Relaxed structures from a DFT study of vanadium (V, which isn't a vacancy) on Ga's site in InGaZnO4 (P2/m)

They can include metastable forms and reference structures, such as a clean host or a free molecule. Learned potentials proposed many of the starting structures, and made any amorphous part.

A periodic cell (Ga23In24O96VZn24, charge +2), relaxed in HSE06:
168
Lattice="-9.4983 3.2922 -8.6329 -2.0037 -9.8765 8.6329 -7.7547 6.5843 8.6329" pbc="T T T"
O -11.432 4.91 -5.452
O -8.63 3.294 -5.327
In -7.621 1.645 -4.322
In -10.463 -0.05 -4.21
In -10.467 3.337 -4.221
O -6.629 -0.005 -3.32
O -12.391 3.275 -3.325
O -9.528 -1.688 -3.172
O -9.553 1.646 -3.197
Zn -12.444 -0.009 -1.305
Zn -6.679 -0.014 -1.331
Zn -12.45 3.291 -1.31
Zn -6.684 3.288 -1.329
Zn -12.449 6.588 -1.331
Ga -9.548 -1.66 -1.215
Ga -9.546 1.638 -1.227
Ga -3.788 1.623 -1.236
Ga -9.547 4.952 -1.228
Ga -15.324 8.227 -1.248
O -10.46 -0.009 -1.089
O -10.46 3.295 -1.072
O -10.47 -3.302 -1.028
O -4.668 -0.066 -0.959
O -13.469 1.641 -0.963
O -7.701 -1.649 -0.919
O -7.697 1.634 -0.942
O -13.477 4.941 -0.936
O -9.549 -4.937 0.941
O -9.547 -1.637 0.921
O -9.544 1.633 0.9
O -3.808 1.654 0.938
O -15.307 4.932 0.929
O -9.541 4.933 0.917
O -15.293 8.225 0.947
O -6.791 -3.288 1.05
O -12.539 0 1.02
O -6.786 -0.002 1.041
O -12.549 3.283 1.024
O -6.786 3.285 1.027
O -12.551 6.582 1.038
O -12.546 -3.288 1.053
O -1.13 -0.124 1.134
Ga -7.703 -4.94 1.243
Ga -7.707 -1.642 1.25
O -3.616 -1.641 1.196
Ga -13.453 1.638 1.243
Ga -7.701 1.647 1.23
Ga -13.457 4.933 1.218
Zn -10.51 -6.588 1.334
Zn -10.562 -3.283 1.327
Zn -4.847 -3.342 1.34
Ga -13.453 -1.637 1.252
Zn -10.569 0 1.339
Zn -4.847 0.057 1.341
Zn -10.565 3.284 1.282
Zn -16.26 6.58 1.342
V -1.947 -1.645 1.396
O -7.698 -4.941 3.188
O -13.452 -1.638 3.194
O -7.709 -1.636 3.192
O -1.898 -1.646 3.15
O -13.454 1.63 3.188
O -7.704 1.646 3.177
O -13.463 4.932 3.167
O -7.684 4.935 3.156
O -13.455 8.245 3.182
O -10.604 -3.283 3.312
O -4.845 -3.27 3.316
O -10.617 0.006 3.32
O -4.849 -0.016 3.319
O -16.346 3.279 3.328
O -10.608 3.277 3.268
O -4.846 3.29 3.311
O -16.377 6.575 3.317
O -10.605 6.601 3.267
In -9.615 4.94 4.199
In -12.508 6.595 4.245
In -6.751 -6.585 4.338
In -9.62 -4.927 4.306
In -3.879 -4.94 4.321
In -12.5 -3.274 4.309
In -6.767 -3.293 4.315
In -15.378 -1.648 4.325
In -9.634 -1.637 4.331
In -12.504 0.006 4.345
In -6.773 0.009 4.322
In -15.378 1.636 4.338
In -3.88 1.646 4.317
In -9.634 1.651 4.296
In -12.508 3.277 4.254
In -6.751 3.293 4.291
In -15.363 4.922 4.323
In -3.941 -1.645 4.406
O -8.662 -6.584 5.312
O -2.902 -6.592 5.32
O -14.397 -3.306 5.313
O -8.657 -3.286 5.32
O -2.892 -3.275 5.307
O -14.403 -0.005 5.337
O -8.669 0.026 5.332
O -14.37 3.284 5.333
O -8.666 3.316 5.279
O -11.544 4.938 5.349
O -5.801 -4.932 5.436
O -5.815 1.655 5.442
O -5.792 -8.268 5.459
O -11.54 -4.905 5.455
O -11.558 -1.637 5.451
O -5.841 -1.64 5.453
O -17.317 1.62 5.456
O -11.544 1.687 5.468
Zn -8.708 3.321 7.224
Ga -11.532 4.939 7.203
Zn -8.706 6.554 7.222
Zn -2.944 -6.601 7.311
Zn -8.691 -3.282 7.308
Zn -14.448 0.004 7.324
Zn -8.698 0.02 7.319
Zn -14.438 3.296 7.316
Ga -5.801 -4.944 7.388
Ga -11.554 -1.629 7.394
Ga -5.82 -1.649 7.41
Ga -17.319 1.639 7.396
Ga -5.826 1.646 7.388
Ga -11.545 1.673 7.404
O -6.698 -6.605 7.574
O -12.471 -3.279 7.601
O -6.715 -3.302 7.589
O -18.262 -0.008 7.649
O -12.456 0.03 7.591
O -6.726 0.003 7.594
O -6.762 3.295 7.638
O -3.958 -4.955 7.691
O -9.704 -4.937 7.706
O -15.486 -1.646 7.703
O -9.71 -1.629 7.706
O -15.473 1.654 7.714
O -12.423 3.361 7.686
O -3.937 -8.286 7.777
O -9.692 1.705 7.785
O -9.752 4.938 7.751
O -5.791 -4.94 9.553
O -11.542 -1.634 9.555
O -5.792 -1.649 9.552
O -11.561 1.641 9.586
O -8.787 -3.287 9.669
O -14.547 0 9.661
O -8.79 0.003 9.69
Ga -9.693 -4.938 9.838
O -8.882 3.416 9.772
Ga -3.985 -8.188 9.887
Zn -12.567 -3.286 9.907
Ga -9.701 -1.651 9.867
Ga -15.448 -1.646 9.862
Ga -9.733 1.606 9.895
Zn -6.825 -6.561 9.956
Zn -6.811 -3.296 9.956
Zn -12.58 -0.017 9.962
Zn -6.81 -0.012 9.971
O -9.702 -1.645 11.817
O -9.685 1.669 11.824
O -6.847 -3.297 11.947
O -12.615 0.004 11.951
In -8.751 -3.299 12.922
In -11.631 -1.647 12.923
In -8.751 -0.022 12.954
O -10.668 -3.313 13.911
O -7.829 -4.943 14.083

A periodic cell (Ga23In24O96VZn24, charge +1, net moment 1 μB), relaxed in HSE06:
168
Lattice="-9.4983 3.2922 -8.6329 -2.0037 -9.8765 8.6329 -7.7547 6.5843 8.6329" pbc="T T T"
O -11.446 4.933 -5.445
O -8.601 3.295 -5.32
In -10.488 -0.011 -4.293
In -7.622 1.647 -4.308
In -10.489 3.301 -4.298
O -6.622 -0.004 -3.313
O -12.397 3.287 -3.317
O -9.545 -1.657 -3.187
O -9.546 1.646 -3.189
Zn -12.442 -0.006 -1.32
Zn -6.684 -0.009 -1.326
Zn -12.446 3.29 -1.324
Zn -6.686 3.289 -1.323
Zn -12.447 6.588 -1.327
Ga -9.552 -1.65 -1.237
Ga -9.547 1.64 -1.24
Ga -3.793 1.629 -1.241
Ga -9.551 4.942 -1.246
Ga -15.316 8.23 -1.245
O -10.461 -0.004 -1.055
O -10.464 -3.295 -1.038
O -4.677 -0.058 -0.979
O -10.461 3.292 -1.045
O -7.707 -1.647 -0.928
O -13.463 1.643 -0.936
O -7.7 1.637 -0.935
O -13.47 4.94 -0.93
O -9.549 -4.943 0.93
O -9.543 -1.644 0.929
O -9.539 1.636 0.915
O -3.793 1.648 0.929
O -15.309 4.94 0.92
O -9.539 4.938 0.928
O -15.301 8.229 0.93
O -12.542 -3.294 1.043
O -6.794 -3.291 1.041
O -12.54 -0.004 1.033
O -6.79 -0.001 1.04
O -12.55 3.289 1.039
O -6.785 3.288 1.032
O -12.55 6.587 1.042
O -1.076 -0.048 1.088
Ga -7.707 -4.941 1.247
Ga -13.451 -1.645 1.247
O -3.705 -1.645 1.192
Ga -13.455 1.639 1.23
Ga -7.702 1.649 1.241
Ga -13.461 4.937 1.218
Zn -10.551 -6.588 1.334
Zn -10.561 -3.289 1.326
Zn -4.845 -3.345 1.34
Ga -7.706 -1.644 1.251
V -2.004 -1.648 1.263
Zn -10.566 -0.001 1.328
Zn -4.843 0.054 1.342
Zn -10.564 3.286 1.283
Zn -16.301 6.586 1.338
O -7.698 -4.936 3.19
O -13.452 -1.645 3.192
O -7.701 -1.641 3.193
O -1.902 -1.647 3.184
O -13.459 1.631 3.181
O -7.7 1.648 3.188
O -13.464 4.936 3.168
O -7.683 4.937 3.168
O -13.458 8.246 3.18
O -10.604 -3.288 3.312
O -4.852 -3.291 3.317
O -10.612 0.005 3.317
O -4.854 0 3.319
O -16.349 3.287 3.322
O -10.602 3.278 3.275
O -4.85 3.29 3.312
O -16.35 6.579 3.319
O -10.601 6.599 3.275
In -12.511 3.277 4.245
In -9.613 4.938 4.217
In -12.511 6.597 4.244
In -6.752 -6.584 4.328
In -9.625 -4.933 4.316
In -3.877 -4.943 4.328
In -12.503 -3.287 4.314
In -6.756 -3.292 4.324
In -15.378 -1.646 4.317
In -9.631 -1.642 4.321
In -3.885 -1.647 4.333
In -12.505 0.001 4.329
In -6.759 0.003 4.328
In -15.38 1.642 4.328
In -9.631 1.649 4.307
In -3.878 1.648 4.324
In -6.751 3.292 4.31
In -15.373 4.933 4.328
O -8.652 -6.583 5.321
O -2.902 -6.596 5.324
O -14.401 -3.294 5.321
O -8.655 -3.288 5.321
O -2.898 -3.288 5.315
O -14.403 -0.002 5.327
O -8.661 0.013 5.325
O -14.376 3.29 5.325
O -8.669 3.316 5.302
O -11.554 -4.931 5.444
O -5.804 -4.941 5.443
O -11.558 -1.642 5.446
O -5.807 -1.645 5.443
O -17.312 1.635 5.449
O -5.811 1.654 5.446
O -11.546 4.937 5.35
O -5.806 -8.262 5.45
O -11.557 1.679 5.452
Ga -11.556 4.937 7.204
Zn -2.943 -6.592 7.314
Zn -8.692 -3.286 7.31
Zn -14.447 0.004 7.315
Zn -8.696 0.008 7.314
Zn -14.444 3.296 7.311
Zn -8.704 3.302 7.269
Zn -8.703 6.571 7.271
Ga -5.803 -4.944 7.391
Ga -11.554 -1.635 7.39
Ga -5.809 -1.649 7.392
Ga -17.314 1.644 7.394
Ga -5.82 1.648 7.393
Ga -11.55 1.663 7.394
O -6.705 -6.601 7.583
O -12.467 -3.286 7.597
O -6.713 -3.298 7.584
O -18.244 -0.003 7.609
O -12.462 0.019 7.585
O -6.72 -0.002 7.584
O -6.745 3.297 7.604
O -3.952 -8.258 7.728
O -9.711 -4.938 7.703
O -3.96 -4.947 7.698
O -15.477 -1.643 7.704
O -9.712 -1.638 7.702
O -15.469 1.652 7.705
O -9.705 1.673 7.733
O -12.434 3.349 7.658
O -9.774 4.936 7.771
O -5.794 -4.939 9.557
O -11.543 -1.635 9.553
O -5.798 -1.647 9.555
O -11.549 1.643 9.567
O -8.79 -3.288 9.668
O -14.546 0.003 9.667
O -8.791 0.002 9.68
O -8.829 3.338 9.726
Ga -9.696 -4.937 9.849
Ga -3.958 -8.218 9.885
Zn -12.566 -3.286 9.915
Ga -15.459 -1.642 9.862
Ga -9.702 -1.647 9.874
Ga -9.709 1.631 9.888
Zn -6.816 -6.574 9.958
Zn -6.813 -3.293 9.957
Zn -12.572 -0.008 9.963
Zn -6.811 -0.006 9.966
O -9.705 -1.649 11.823
O -9.701 1.646 11.826
O -6.854 -3.294 11.947
O -12.612 -0.001 11.951
In -8.754 -3.295 12.942
In -11.632 -1.65 12.942
In -8.755 -0.008 12.954
O -10.671 -3.318 13.936
O -7.817 -4.94 14.078

A periodic cell (Ga23In24O96VZn24, net moment 2 μB), relaxed in HSE06:
168
Lattice="-9.4983 3.2922 -8.6329 -2.0037 -9.8765 8.6329 -7.7547 6.5843 8.6329" pbc="T T T"
O -11.448 4.943 -5.44
O -8.603 3.293 -5.32
In -10.501 0 -4.307
In -7.626 1.646 -4.318
In -10.501 3.292 -4.307
O -6.649 0 -3.314
O -12.404 3.299 -3.306
O -9.552 -1.647 -3.189
O -9.546 1.646 -3.184
Zn -12.443 0.001 -1.32
Zn -6.693 0.001 -1.326
Zn -12.443 3.294 -1.319
Zn -6.693 3.292 -1.325
Zn -12.444 6.585 -1.324
Ga -9.552 -1.646 -1.243
Ga -9.551 1.647 -1.241
Ga -3.804 1.65 -1.25
Ga -9.553 4.938 -1.243
Ga -15.306 8.23 -1.246
O -10.463 -3.291 -1.043
O -10.462 0 -1.042
O -4.713 0.005 -1.044
O -10.462 3.292 -1.042
O -7.709 -1.646 -0.929
O -13.463 1.648 -0.93
O -7.709 1.646 -0.926
O -13.463 4.94 -0.928
O -9.54 -4.934 0.929
O -9.541 -1.644 0.93
O -3.807 -1.646 0.912
O -9.543 1.647 0.93
O -3.79 1.649 0.933
O -15.292 4.932 0.93
O -9.543 4.938 0.931
O -15.299 8.23 0.932
O -12.539 -3.278 1.043
O -6.792 -3.293 1.042
O -12.541 0.004 1.043
O -6.792 0.001 1.045
O -1.027 0.04 1.024
O -12.541 3.292 1.043
O -6.791 3.292 1.046
O -12.543 6.585 1.045
Ga -7.7 -4.938 1.243
Ga -13.455 -1.638 1.244
Ga -7.7 -1.646 1.243
V -1.946 -1.647 1.222
Ga -13.453 1.648 1.244
Ga -7.702 1.647 1.245
Ga -13.451 4.938 1.243
Zn -10.556 -6.576 1.324
Zn -10.56 -3.289 1.323
Zn -4.817 -3.301 1.321
Zn -10.561 0.001 1.323
Zn -4.817 0.008 1.321
Zn -10.561 3.292 1.325
Zn -16.306 6.575 1.324
O -7.701 -4.938 3.189
O -13.454 -1.644 3.191
O -7.7 -1.647 3.189
O -1.946 -1.646 3.218
O -13.454 1.646 3.189
O -7.702 1.646 3.192
O -13.453 4.938 3.19
O -7.703 4.937 3.194
O -13.455 8.231 3.188
O -10.606 -3.292 3.312
O -4.851 -3.29 3.309
O -10.605 0 3.312
O -4.85 -0.002 3.31
O -16.357 3.292 3.312
O -10.604 3.292 3.313
O -4.855 3.292 3.313
O -16.358 6.584 3.313
O -10.605 6.583 3.313
In -6.754 -6.584 4.313
In -9.629 -4.938 4.316
In -3.878 -4.939 4.313
In -12.505 -3.291 4.318
In -6.752 -3.292 4.314
In -15.381 -1.646 4.315
In -9.629 -1.647 4.315
In -3.874 -1.646 4.324
In -12.506 0 4.315
In -6.751 -0.002 4.313
In -15.381 1.646 4.317
In -9.629 1.645 4.319
In -3.878 1.647 4.315
In -12.506 3.291 4.313
In -6.755 3.291 4.319
In -15.381 4.938 4.315
In -9.629 4.937 4.319
In -12.506 6.585 4.312
O -8.653 -6.584 5.319
O -2.902 -6.585 5.319
O -14.405 -3.29 5.321
O -8.652 -3.293 5.318
O -2.905 -3.299 5.326
O -14.405 0 5.32
O -8.651 -0.004 5.317
O -14.405 3.292 5.319
O -8.655 3.291 5.325
O -5.81 -8.23 5.438
O -11.556 -4.937 5.443
O -5.806 -4.939 5.439
O -11.557 -1.646 5.441
O -5.804 -1.647 5.441
O -17.308 1.647 5.442
O -11.559 1.644 5.438
O -5.805 1.643 5.44
O -11.559 4.938 5.44
Zn -2.945 -6.578 7.307
Zn -8.696 -3.296 7.307
Zn -14.448 -0.001 7.309
Zn -8.696 -0.009 7.305
Zn -14.447 3.291 7.307
Zn -8.698 3.284 7.316
Zn -8.698 6.591 7.317
Ga -5.807 -4.937 7.385
Ga -11.557 -1.648 7.387
Ga -5.806 -1.647 7.388
Ga -17.308 1.647 7.388
Ga -11.558 1.641 7.383
Ga -5.805 1.644 7.386
Ga -11.563 4.938 7.38
O -6.717 -6.582 7.589
O -12.468 -3.293 7.589
O -6.717 -3.292 7.587
O -18.215 0 7.587
O -12.468 -0.003 7.59
O -6.716 -0.001 7.588
O -12.468 3.286 7.588
O -6.713 3.29 7.587
O -3.969 -8.219 7.694
O -9.715 -4.94 7.703
O -3.967 -4.935 7.704
O -9.716 -1.653 7.7
O -15.468 -1.646 7.706
O -15.465 1.646 7.702
O -9.719 1.632 7.694
O -9.721 4.937 7.711
O -5.797 -4.937 9.564
O -11.547 -1.649 9.563
O -5.796 -1.649 9.562
O -11.544 1.643 9.565
O -8.795 -3.297 9.677
O -14.547 -0.001 9.676
O -8.793 -0.016 9.676
O -8.781 3.251 9.657
Ga -3.951 -8.208 9.88
Ga -9.706 -4.941 9.881
Ga -9.707 -1.656 9.88
Ga -15.459 -1.646 9.875
Ga -9.702 1.623 9.879
Zn -6.816 -6.583 9.956
Zn -12.567 -3.293 9.957
Zn -6.816 -3.293 9.958
Zn -12.567 -0.003 9.955
Zn -6.814 -0.004 9.956
O -9.708 -1.65 11.826
O -9.704 1.642 11.825
O -6.86 -3.292 11.946
O -12.609 -0.001 11.944
In -8.758 -0.001 12.95
In -8.759 -3.293 12.954
In -11.634 -1.647 12.952
O -10.659 -3.294 13.959
O -7.809 -4.939 14.075

A periodic cell (Ga23In24O96VZn24, charge +2), relaxed in DD-r2SCAN (24.7% exact exchange):
168
Lattice="-9.4467 3.2725 -8.5453 -1.9887 -9.8174 8.5453 -7.7065 6.545 8.5453" pbc="T T T"
O -11.368 4.88 -5.391
O -8.583 3.274 -5.269
In -7.579 1.636 -4.271
In -10.406 -0.047 -4.16
In -10.409 3.317 -4.171
O -6.591 -0.005 -3.275
O -12.321 3.257 -3.28
O -9.499 1.637 -3.154
O -9.474 -1.678 -3.13
Zn -12.371 -0.009 -1.277
Zn -6.639 -0.013 -1.302
Zn -12.377 3.273 -1.283
Zn -6.644 3.27 -1.3
Zn -12.376 6.549 -1.302
Ga -9.494 -1.65 -1.191
Ga -9.493 1.629 -1.203
Ga -3.769 1.614 -1.21
Ga -9.494 4.924 -1.205
Ga -15.238 8.178 -1.22
O -10.399 -0.009 -1.067
O -10.399 3.276 -1.05
O -10.41 -3.282 -1.007
O -7.658 -1.639 -0.904
O -4.641 -0.066 -0.938
O -13.393 1.632 -0.948
O -7.654 1.625 -0.927
O -13.402 4.913 -0.921
O -9.492 -4.907 0.939
O -9.49 -1.626 0.919
O -9.487 1.624 0.899
O -3.783 1.644 0.937
O -15.217 4.903 0.927
O -9.484 4.905 0.918
O -15.205 8.177 0.944
O -12.473 -3.268 1.046
O -6.753 -3.268 1.042
O -12.466 0.001 1.013
O -6.747 -0.002 1.033
O -12.477 3.265 1.017
O -6.747 3.266 1.019
O -12.48 6.543 1.032
O -1.119 -0.118 1.124
Ga -7.657 -4.909 1.233
Ga -13.373 -1.627 1.239
Ga -7.661 -1.631 1.238
O -3.602 -1.631 1.188
Ga -13.374 1.629 1.23
Ga -7.655 1.638 1.219
Ga -13.378 4.904 1.207
Zn -10.455 -6.547 1.319
Zn -10.503 -3.262 1.312
Zn -4.82 -3.318 1.325
Zn -10.509 0.001 1.323
Zn -4.82 0.053 1.326
Zn -10.506 3.266 1.266
Zn -16.172 6.54 1.326
V -1.936 -1.635 1.376
O -1.887 -1.636 3.127
O -7.658 1.637 3.149
O -13.384 4.904 3.139
O -7.636 4.906 3.127
O -7.651 -4.911 3.16
O -13.373 -1.627 3.166
O -7.663 -1.626 3.164
O -13.375 1.62 3.159
O -10.546 3.257 3.236
O -10.544 6.564 3.235
O -13.377 8.197 3.154
O -10.542 -3.263 3.281
O -4.815 -3.249 3.286
O -10.555 0.006 3.29
O -4.82 -0.015 3.289
O -16.25 3.26 3.298
O -4.817 3.271 3.281
O -16.282 6.536 3.287
In -12.434 3.259 4.216
In -9.559 4.911 4.157
In -12.435 6.556 4.208
In -6.711 -6.545 4.302
In -9.564 -4.897 4.269
In -3.855 -4.909 4.285
In -12.426 -3.254 4.272
In -6.726 -3.272 4.278
In -15.288 -1.637 4.289
In -9.576 -1.626 4.294
In -12.431 0.007 4.308
In -6.732 0.01 4.285
In -15.287 1.627 4.302
In -9.577 1.642 4.258
In -3.857 1.637 4.281
In -6.71 3.274 4.254
In -15.273 4.893 4.287
In -3.914 -1.635 4.368
O -8.616 3.299 5.235
O -2.884 -6.553 5.276
O -8.611 -6.544 5.268
O -14.312 -3.285 5.27
O -8.605 -3.266 5.276
O -2.875 -3.256 5.265
O -14.318 -0.005 5.294
O -8.618 0.028 5.288
O -14.284 3.265 5.29
O -11.473 4.909 5.304
O -5.758 -8.219 5.414
O -11.472 -4.874 5.409
O -5.766 -4.902 5.391
O -11.49 -1.626 5.405
O -5.806 -1.63 5.407
O -17.216 1.61 5.411
O -5.781 1.647 5.397
O -11.476 1.679 5.423
Ga -11.465 4.91 7.144
Zn -8.637 -3.261 7.248
Zn -8.654 3.301 7.165
Zn -8.651 6.516 7.164
Zn -2.923 -6.561 7.252
Ga -5.767 -4.913 7.326
Ga -11.486 -1.618 7.332
Ga -5.786 -1.638 7.347
Zn -14.36 0.004 7.265
Zn -8.644 0.021 7.259
Ga -17.218 1.63 7.335
Ga -5.792 1.637 7.327
Ga -11.477 1.664 7.343
Zn -14.35 3.276 7.258
O -6.657 -6.565 7.507
O -12.396 -3.258 7.535
O -6.674 -3.281 7.522
O -12.381 0.031 7.524
O -6.685 0.003 7.528
O -9.647 -4.906 7.633
O -3.934 -4.925 7.619
O -15.396 -1.635 7.631
O -9.652 -1.618 7.633
O -18.156 -0.007 7.582
O -15.383 1.645 7.641
O -12.348 3.343 7.62
O -6.723 3.276 7.572
O -3.913 -8.237 7.703
O -9.635 1.696 7.712
O -9.695 4.909 7.69
O -5.753 -4.91 9.464
O -11.47 -1.622 9.466
O -5.754 -1.639 9.464
O -11.488 1.633 9.498
O -8.732 -3.267 9.575
O -14.46 0.001 9.566
O -8.735 0.004 9.595
Ga -9.631 -4.907 9.739
O -8.823 3.392 9.675
Ga -3.955 -8.139 9.79
Zn -12.493 -3.265 9.805
Ga -15.355 -1.635 9.764
Ga -9.639 -1.64 9.768
Ga -9.67 1.597 9.797
Zn -6.783 -6.523 9.854
Zn -6.77 -3.276 9.855
Zn -12.506 -0.014 9.86
Zn -6.768 -0.013 9.869
O -9.641 -1.635 11.702
O -9.624 1.66 11.71
O -6.803 -3.277 11.83
O -12.538 0.005 11.834
In -8.696 -3.279 12.798
In -11.56 -1.636 12.798
In -8.696 -0.021 12.83
O -10.603 -3.295 13.78
O -7.78 -4.913 13.951

A periodic cell (Ga23In24O96VZn24, charge +1, net moment 1 μB), relaxed in DD-r2SCAN (24.7% exact exchange):
168
Lattice="-9.4467 3.2725 -8.5453 -1.9887 -9.8174 8.5453 -7.7065 6.545 8.5453" pbc="T T T"
O -11.382 4.903 -5.386
O -8.555 3.275 -5.263
In -7.581 1.637 -4.258
In -10.429 -0.011 -4.24
In -10.431 3.282 -4.245
O -6.585 -0.004 -3.269
O -12.328 3.268 -3.272
O -9.492 -1.648 -3.144
O -9.493 1.636 -3.146
Zn -12.369 -0.006 -1.291
Zn -6.644 -0.008 -1.298
Zn -12.374 3.271 -1.296
Zn -6.646 3.27 -1.295
Zn -12.374 6.549 -1.3
Ga -9.499 -1.64 -1.212
Ga -9.494 1.631 -1.215
Ga -3.774 1.62 -1.216
Ga -9.498 4.913 -1.221
Ga -15.23 8.181 -1.22
O -10.404 -3.275 -1.017
O -4.651 -0.057 -0.959
O -10.402 -0.004 -1.035
O -10.402 3.273 -1.025
O -7.664 -1.637 -0.914
O -13.388 1.633 -0.922
O -7.658 1.628 -0.921
O -13.395 4.911 -0.916
O -9.492 -4.913 0.928
O -9.487 -1.634 0.926
O -9.483 1.627 0.913
O -3.77 1.638 0.926
O -15.22 4.91 0.917
O -9.482 4.909 0.927
O -15.212 8.18 0.927
O -12.47 -3.274 1.035
O -6.756 -3.272 1.033
O -12.468 -0.003 1.025
O -6.751 -0.001 1.032
O -12.478 3.269 1.031
O -6.746 3.268 1.024
O -12.479 6.548 1.034
O -1.066 -0.044 1.076
Ga -7.661 -4.912 1.235
Ga -13.372 -1.635 1.234
Ga -7.66 -1.634 1.238
O -3.691 -1.636 1.18
V -1.993 -1.638 1.249
Ga -13.376 1.629 1.218
Ga -7.656 1.639 1.229
Ga -13.382 4.908 1.206
Zn -10.493 -6.548 1.318
Zn -10.501 -3.27 1.31
Zn -4.819 -3.322 1.324
Zn -10.506 -0.001 1.312
Zn -4.817 0.05 1.325
Zn -10.505 3.267 1.267
Zn -16.209 6.546 1.323
O -13.387 4.907 3.138
O -7.636 4.907 3.139
O -7.652 -4.907 3.161
O -13.373 -1.634 3.162
O -7.655 -1.631 3.164
O -1.892 -1.637 3.161
O -13.38 1.62 3.152
O -7.655 1.638 3.159
O -10.54 3.257 3.242
O -10.539 6.561 3.243
O -13.38 8.198 3.151
O -10.542 -3.269 3.281
O -4.823 -3.271 3.286
O -10.55 0.005 3.286
O -4.825 0 3.288
O -16.254 3.268 3.291
O -4.821 3.27 3.281
O -16.255 6.54 3.289
In -12.438 3.258 4.207
In -9.557 4.909 4.177
In -12.437 6.557 4.205
In -6.712 -6.545 4.291
In -9.568 -4.904 4.278
In -3.854 -4.913 4.29
In -12.429 -3.267 4.276
In -6.716 -3.272 4.287
In -15.289 -1.636 4.28
In -9.574 -1.632 4.283
In -3.861 -1.637 4.297
In -12.432 0.001 4.292
In -6.718 0.003 4.29
In -15.29 1.632 4.29
In -9.574 1.64 4.269
In -3.854 1.638 4.287
In -6.711 3.273 4.272
In -15.283 4.903 4.291
O -2.884 -6.556 5.28
O -8.601 -6.543 5.277
O -14.316 -3.273 5.276
O -8.603 -3.268 5.277
O -2.881 -3.269 5.273
O -14.319 -0.002 5.283
O -8.61 0.014 5.28
O -14.29 3.27 5.281
O -8.618 3.297 5.257
O -11.478 4.908 5.303
O -5.772 -8.214 5.404
O -11.486 -4.9 5.399
O -5.769 -4.911 5.397
O -11.49 -1.632 5.399
O -5.773 -1.635 5.397
O -17.211 1.625 5.403
O -5.777 1.645 5.4
O -11.49 1.67 5.406
Ga -11.49 4.908 7.143
Zn -8.638 -3.266 7.25
Zn -8.65 3.282 7.209
Zn -8.648 6.532 7.211
Zn -2.922 -6.553 7.254
Ga -5.769 -4.914 7.328
Ga -11.487 -1.625 7.327
Ga -5.776 -1.639 7.329
Zn -14.36 0.004 7.255
Zn -8.642 0.008 7.253
Ga -17.213 1.634 7.331
Ga -5.786 1.638 7.329
Ga -11.483 1.653 7.33
Zn -14.355 3.275 7.251
O -6.663 -6.562 7.516
O -12.393 -3.266 7.53
O -6.672 -3.278 7.517
O -18.136 -0.003 7.541
O -12.387 0.02 7.517
O -6.679 -0.001 7.517
O -6.703 3.277 7.536
O -9.654 -4.908 7.63
O -3.937 -4.918 7.626
O -15.386 -1.633 7.631
O -9.654 -1.628 7.629
O -15.378 1.642 7.632
O -12.359 3.329 7.59
O -3.928 -8.209 7.654
O -9.648 1.663 7.658
O -9.717 4.907 7.695
O -5.756 -4.91 9.468
O -11.471 -1.624 9.463
O -5.761 -1.637 9.465
O -11.477 1.634 9.477
O -8.736 -3.268 9.572
O -14.458 0.003 9.571
O -8.737 0.002 9.585
O -8.772 3.314 9.627
Ga -3.93 -8.168 9.785
Ga -9.634 -4.908 9.75
Zn -12.492 -3.265 9.812
Ga -15.365 -1.631 9.763
Ga -9.641 -1.637 9.774
Ga -9.648 1.621 9.788
Zn -6.774 -6.536 9.855
Zn -6.772 -3.273 9.854
Zn -12.497 -0.007 9.86
Zn -6.77 -0.006 9.863
O -9.644 -1.64 11.706
O -9.64 1.637 11.71
O -6.81 -3.274 11.828
O -12.535 -0.001 11.833
In -8.699 -3.275 12.817
In -11.561 -1.64 12.816
In -8.7 -0.007 12.828
O -10.605 -3.299 13.804
O -7.768 -4.91 13.945
